Relaxed surfaces of Pd5Cd3 (Cmmm)

Miller indices refer to the conventional cell with roughly a = 7.4 Å, b = 8.5 Å, c = 4.3 Å. A slab's termination, or an adsorbate's site, needn't be the most stable one. Unless it was free, the lattice is the bulk crystal's, which may come from another functional.

A (221) slab (12 Cd and 20 Pd atoms), relaxed in r2SCAN:
32
Lattice="5.5918 0 0 0.7897 10.1289 0 0 0 21.5025" pbc="T T F"
Cd 4.892 0.606 7.121
Cd 2.22 5.514 7.249
Cd 3.977 8.081 7.172
Pd 5.053 5.576 7.329
Pd 2.068 0.476 7.417
Pd 0.794 3.021 7.356
Pd 3.575 3.047 7.377
Pd 1.167 8.129 7.369
Pd 5.086 9.179 9.48
Pd 0.351 1.496 9.579
Cd 3.166 1.526 9.631
Pd 2.049 4.052 9.626
Cd 4.901 4.086 9.571
Pd 0.786 6.58 9.607
Pd 3.551 6.592 9.552
Cd 2.268 9.055 9.721
Cd 4.903 7.651 11.781
Cd 1.481 2.491 11.932
Pd 4.332 2.525 11.877
Pd 0.439 5.081 11.923
Cd 3.215 5.051 11.871
Pd 0.794 10.126 11.895
Pd 2.085 7.527 12.022
Pd 3.62 10.115 11.95
Pd 2.807 3.53 14.126
Pd 5.588 3.556 14.146
Pd 4.314 6.101 14.086
Pd 6.004 8.577 14.133
Pd 1.329 1.001 14.173
Cd 4.162 1.063 14.254
Cd 3.195 8.625 14.33
Cd 1.49 5.971 14.381

A (221) slab with H added as an adsorbate (24 Cd, 1 H and 40 Pd atoms), relaxed in r2SCAN with the first 32 atoms held:
65
Lattice="-11.1837 0 0 4.8021 -10.1289 0 0 0 21.5025" pbc="T T F"
Cd -1.49 -9.523 5.871
Cd 4.102 -9.523 5.871
Cd -7.997 -2.048 5.922
Cd -2.405 -2.048 5.922
Cd -4.162 -4.615 5.999
Cd 1.43 -4.615 5.999
Pd -5.588 -7.108 6.106
Pd -2.807 -7.082 6.127
Pd 0.004 -7.108 6.106
Pd 2.785 -7.082 6.127
Pd -6.92 -4.553 6.079
Pd -1.329 -4.553 6.079
Pd -5.214 -2 6.119
Pd 0.378 -2 6.119
Pd -4.314 -9.653 6.167
Pd 1.278 -9.653 6.167
Pd -6.887 -0.95 8.23
Pd -1.295 -0.95 8.23
Pd -6.03 -8.633 8.329
Pd -0.439 -8.633 8.329
Cd -7.072 -6.043 8.321
Cd -1.481 -6.043 8.321
Pd -8.422 -3.537 8.302
Pd -2.83 -3.537 8.302
Cd -3.215 -8.603 8.381
Cd 2.377 -8.603 8.381
Pd -4.332 -6.076 8.376
Pd 1.259 -6.076 8.376
Pd -5.596 -3.549 8.357
Pd -0.004 -3.549 8.357
Cd -9.705 -1.074 8.471
Cd -4.113 -1.074 8.471
Cd -7.085 -2.464 10.524
Cd -1.49 -2.464 10.525
Pd -0.795 -10.121 10.639
Pd 4.796 -10.118 10.639
Pd -2.058 -7.591 10.628
Pd 3.531 -7.591 10.622
Cd -8.773 -5.075 10.624
Cd -3.179 -5.066 10.614
Pd -3.56 -10.127 10.701
Cd -4.912 -7.623 10.671
Cd 0.683 -7.623 10.686
Pd -5.959 -5.034 10.666
Pd -0.371 -5.034 10.674
Pd -2.774 -0.001 10.702
Pd -9.9 -2.597 10.775
Pd -4.312 -2.587 10.771
Pd -7.674 -3.997 12.818
Pd -2.093 -3.994 12.821
Pd -5.079 -9.098 12.917
Pd -3.602 -6.57 12.861
Pd 2.016 -6.572 12.933
Pd -6.413 -6.544 12.881
Pd -0.844 -6.532 12.945
Pd -5.986 -1.521 12.871
Pd -0.402 -1.532 12.879
Pd 0.504 -9.094 12.951
Cd -2.253 -9.042 13.009
Cd 3.351 -9.048 13.003
Cd -4.913 -4.13 13.128
Cd 0.68 -4.13 13.13
Cd -8.803 -1.476 13.073
Cd -3.21 -1.475 13.071
H 0.564 -7.385 13.625

A (221) slab with H added as an adsorbate (24 Cd, 1 H and 40 Pd atoms), relaxed in r2SCAN with the first 32 atoms held:
65
Lattice="-11.1837 0 0 4.8021 -10.1289 0 0 0 21.5025" pbc="T T F"
Cd -1.49 -9.523 5.871
Cd 4.102 -9.523 5.871
Cd -7.997 -2.048 5.922
Cd -2.405 -2.048 5.922
Cd -4.162 -4.615 5.999
Cd 1.43 -4.615 5.999
Pd -5.588 -7.108 6.106
Pd -2.807 -7.082 6.127
Pd 0.004 -7.108 6.106
Pd 2.785 -7.082 6.127
Pd -6.92 -4.553 6.079
Pd -1.329 -4.553 6.079
Pd -5.214 -2 6.119
Pd 0.378 -2 6.119
Pd -4.314 -9.653 6.167
Pd 1.278 -9.653 6.167
Pd -6.887 -0.95 8.23
Pd -1.295 -0.95 8.23
Pd -6.03 -8.633 8.329
Pd -0.439 -8.633 8.329
Cd -7.072 -6.043 8.321
Cd -1.481 -6.043 8.321
Pd -8.422 -3.537 8.302
Pd -2.83 -3.537 8.302
Cd -3.215 -8.603 8.381
Cd 2.377 -8.603 8.381
Pd -4.332 -6.076 8.376
Pd 1.259 -6.076 8.376
Pd -5.596 -3.549 8.357
Pd -0.004 -3.549 8.357
Cd -9.705 -1.074 8.471
Cd -4.113 -1.074 8.471
Cd -7.085 -2.461 10.53
Cd -1.491 -2.466 10.522
Pd -0.803 -10.114 10.638
Pd 4.791 -10.121 10.634
Pd -2.067 -7.578 10.633
Pd 3.525 -7.594 10.624
Cd -8.77 -5.066 10.616
Cd -3.187 -5.059 10.622
Pd -3.569 -10.124 10.7
Cd -4.921 -7.623 10.666
Cd 0.679 -7.63 10.665
Pd -5.955 -5.031 10.667
Pd -0.368 -5.043 10.682
Pd -2.777 -0.002 10.698
Pd -9.905 -2.595 10.775
Pd -4.309 -2.584 10.777
Pd -7.683 -3.999 12.827
Pd -5.087 -9.105 12.907
Pd 0.515 -9.115 12.909
Pd -6.413 -6.556 12.881
Pd -3.628 -6.586 12.908
Pd -0.769 -6.584 12.947
Pd 2.003 -6.59 12.861
Pd -2.076 -3.997 12.858
Pd -5.99 -1.522 12.882
Pd -0.408 -1.535 12.87
Cd -2.252 -9.05 13.004
Cd 3.345 -9.052 13.011
Cd -4.929 -4.125 13.128
Cd 0.698 -4.13 13.13
Cd -8.803 -1.477 13.079
Cd -3.209 -1.479 13.086
H -2.204 -5.704 13.5

A (221) slab with H added as an adsorbate (24 Cd, 1 H and 40 Pd atoms), relaxed in r2SCAN with the first 32 atoms held:
65
Lattice="-11.1837 0 0 4.8021 -10.1289 0 0 0 21.5025" pbc="T T F"
Cd -1.49 -9.523 5.871
Cd 4.102 -9.523 5.871
Cd -7.997 -2.048 5.922
Cd -2.405 -2.048 5.922
Cd -4.162 -4.615 5.999
Cd 1.43 -4.615 5.999
Pd -5.588 -7.108 6.106
Pd -2.807 -7.082 6.127
Pd 0.004 -7.108 6.106
Pd 2.785 -7.082 6.127
Pd -6.92 -4.553 6.079
Pd -1.329 -4.553 6.079
Pd -5.214 -2 6.119
Pd 0.378 -2 6.119
Pd -4.314 -9.653 6.167
Pd 1.278 -9.653 6.167
Pd -6.887 -0.95 8.23
Pd -1.295 -0.95 8.23
Pd -6.03 -8.633 8.329
Pd -0.439 -8.633 8.329
Cd -7.072 -6.043 8.321
Cd -1.481 -6.043 8.321
Pd -8.422 -3.537 8.302
Pd -2.83 -3.537 8.302
Cd -3.215 -8.603 8.381
Cd 2.377 -8.603 8.381
Pd -4.332 -6.076 8.376
Pd 1.259 -6.076 8.376
Pd -5.596 -3.549 8.357
Pd -0.004 -3.549 8.357
Cd -9.705 -1.074 8.471
Cd -4.113 -1.074 8.471
Cd -7.087 -2.462 10.526
Cd -1.49 -2.465 10.53
Pd 4.796 -10.122 10.638
Pd -2.067 -7.595 10.626
Pd 3.526 -7.59 10.62
Cd -8.766 -5.069 10.623
Cd -3.176 -5.063 10.619
Pd -5.602 -0.001 10.608
Cd -4.918 -7.618 10.675
Cd 0.675 -7.631 10.682
Pd -5.954 -5.022 10.666
Pd -0.362 -5.034 10.663
Pd -8.376 -0.001 10.7
Pd -2.779 -0.004 10.693
Pd -9.896 -2.588 10.771
Pd -4.328 -2.582 10.786
Pd -7.666 -4.007 12.832
Pd -2.08 -4.008 12.832
Pd -5.088 -9.117 12.906
Pd 0.517 -9.127 12.92
Pd -6.412 -6.559 12.888
Pd -3.604 -6.581 12.878
Pd 1.992 -6.589 12.876
Pd -0.813 -6.541 12.888
Pd -5.958 -1.487 12.928
Pd -0.373 -1.526 12.876
Cd -2.253 -9.019 12.994
Cd 3.342 -9.048 12.999
Cd -4.914 -4.131 13.135
Cd 0.695 -4.135 13.126
Cd -8.777 -1.501 13.093
Cd -3.174 -1.49 13.084
H -6.293 -0.519 14.182

A (221) slab with S added as an adsorbate (24 Cd, 40 Pd and 1 S atoms), relaxed in r2SCAN with the first 32 atoms held:
65
Lattice="-11.1837 0 0 4.8021 -10.1289 0 0 0 21.5025" pbc="T T F"
Cd -1.49 -9.523 5.871
Cd 4.102 -9.523 5.871
Cd -7.997 -2.048 5.922
Cd -2.405 -2.048 5.922
Cd -4.162 -4.615 5.999
Cd 1.43 -4.615 5.999
Pd -5.588 -7.108 6.106
Pd -2.807 -7.082 6.127
Pd 0.004 -7.108 6.106
Pd 2.785 -7.082 6.127
Pd -6.92 -4.553 6.079
Pd -1.329 -4.553 6.079
Pd -5.214 -2 6.119
Pd 0.378 -2 6.119
Pd -4.314 -9.653 6.167
Pd 1.278 -9.653 6.167
Pd -6.887 -0.95 8.23
Pd -1.295 -0.95 8.23
Pd -6.03 -8.633 8.329
Pd -0.439 -8.633 8.329
Cd -7.072 -6.043 8.321
Cd -1.481 -6.043 8.321
Pd -8.422 -3.537 8.302
Pd -2.83 -3.537 8.302
Cd -3.215 -8.603 8.381
Cd 2.377 -8.603 8.381
Pd -4.332 -6.076 8.376
Pd 1.259 -6.076 8.376
Pd -5.596 -3.549 8.357
Pd -0.004 -3.549 8.357
Cd -9.705 -1.074 8.471
Cd -4.113 -1.074 8.471
Cd -7.08 -2.46 10.524
Cd -1.487 -2.464 10.51
Pd -0.795 -10.116 10.643
Pd 4.79 -10.119 10.629
Pd 3.524 -7.595 10.626
Cd -8.773 -5.064 10.611
Cd -3.187 -5.056 10.634
Pd -3.568 -10.125 10.697
Pd 2.028 -10.126 10.699
Cd -4.918 -7.621 10.663
Pd -2.068 -7.567 10.653
Cd 0.68 -7.632 10.659
Pd -0.379 -5.057 10.697
Pd -5.958 -5.031 10.664
Pd -9.902 -2.589 10.774
Pd -4.299 -2.582 10.781
Pd -7.681 -4.002 12.827
Pd -5.092 -9.115 12.901
Pd 0.523 -9.108 12.909
Pd -6.408 -6.571 12.882
Pd 2.013 -6.589 12.854
Pd -2.042 -3.93 12.875
Pd -5.986 -1.547 12.887
Pd -0.401 -1.511 12.865
Cd -2.246 -9.105 12.989
Cd 3.345 -9.044 13.028
Pd -3.624 -6.628 12.955
Pd -0.738 -6.612 13.018
Cd -4.948 -4.131 13.116
Cd 0.734 -4.108 13.116
Cd -8.797 -1.482 13.092
Cd -3.211 -1.456 13.099
S -2.21 -5.605 14.42

A (221) slab with S added as an adsorbate (24 Cd, 40 Pd and 1 S atoms), relaxed in r2SCAN with the first 32 atoms held:
65
Lattice="-11.1837 0 0 4.8021 -10.1289 0 0 0 21.5025" pbc="T T F"
Cd -1.49 -9.523 5.871
Cd 4.102 -9.523 5.871
Cd -7.997 -2.048 5.922
Cd -2.405 -2.048 5.922
Cd -4.162 -4.615 5.999
Cd 1.43 -4.615 5.999
Pd -5.588 -7.108 6.106
Pd -2.807 -7.082 6.127
Pd 0.004 -7.108 6.106
Pd 2.785 -7.082 6.127
Pd -6.92 -4.553 6.079
Pd -1.329 -4.553 6.079
Pd -5.214 -2 6.119
Pd 0.378 -2 6.119
Pd -4.314 -9.653 6.167
Pd 1.278 -9.653 6.167
Pd -6.887 -0.95 8.23
Pd -1.295 -0.95 8.23
Pd -6.03 -8.633 8.329
Pd -0.439 -8.633 8.329
Cd -7.072 -6.043 8.321
Cd -1.481 -6.043 8.321
Pd -8.422 -3.537 8.302
Pd -2.83 -3.537 8.302
Cd -3.215 -8.603 8.381
Cd 2.377 -8.603 8.381
Pd -4.332 -6.076 8.376
Pd 1.259 -6.076 8.376
Pd -5.596 -3.549 8.357
Pd -0.004 -3.549 8.357
Cd -9.705 -1.074 8.471
Cd -4.113 -1.074 8.471
Cd -7.084 -2.46 10.522
Cd -1.489 -2.463 10.525
Pd -0.788 -10.109 10.647
Pd 4.782 -10.112 10.632
Pd -2.052 -7.579 10.633
Pd 3.519 -7.577 10.628
Cd -3.185 -5.057 10.61
Cd 2.405 -5.072 10.622
Pd -3.565 -10.128 10.693
Cd -4.916 -7.623 10.669
Cd 0.686 -7.629 10.706
Pd -5.958 -5.028 10.667
Pd -0.382 -5.05 10.686
Pd -2.788 0.001 10.715
Pd -9.899 -2.596 10.774
Pd -4.315 -2.575 10.771
Pd -7.673 -3.99 12.816
Pd -2.102 -3.979 12.821
Pd -5.084 -9.1 12.918
Pd -3.622 -6.559 12.857
Pd -6.401 -6.54 12.88
Pd -5.997 -1.528 12.873
Pd -0.408 -1.523 12.882
Cd -2.297 -9.057 12.991
Pd 0.464 -9.144 12.987
Cd 3.365 -9.06 12.988
Pd 2.053 -6.555 12.989
Pd -0.901 -6.492 13.006
Cd -4.917 -4.121 13.144
Cd 0.679 -4.089 13.12
Cd -8.807 -1.475 13.092
Cd -3.213 -1.494 13.096
S 0.549 -7.41 14.484
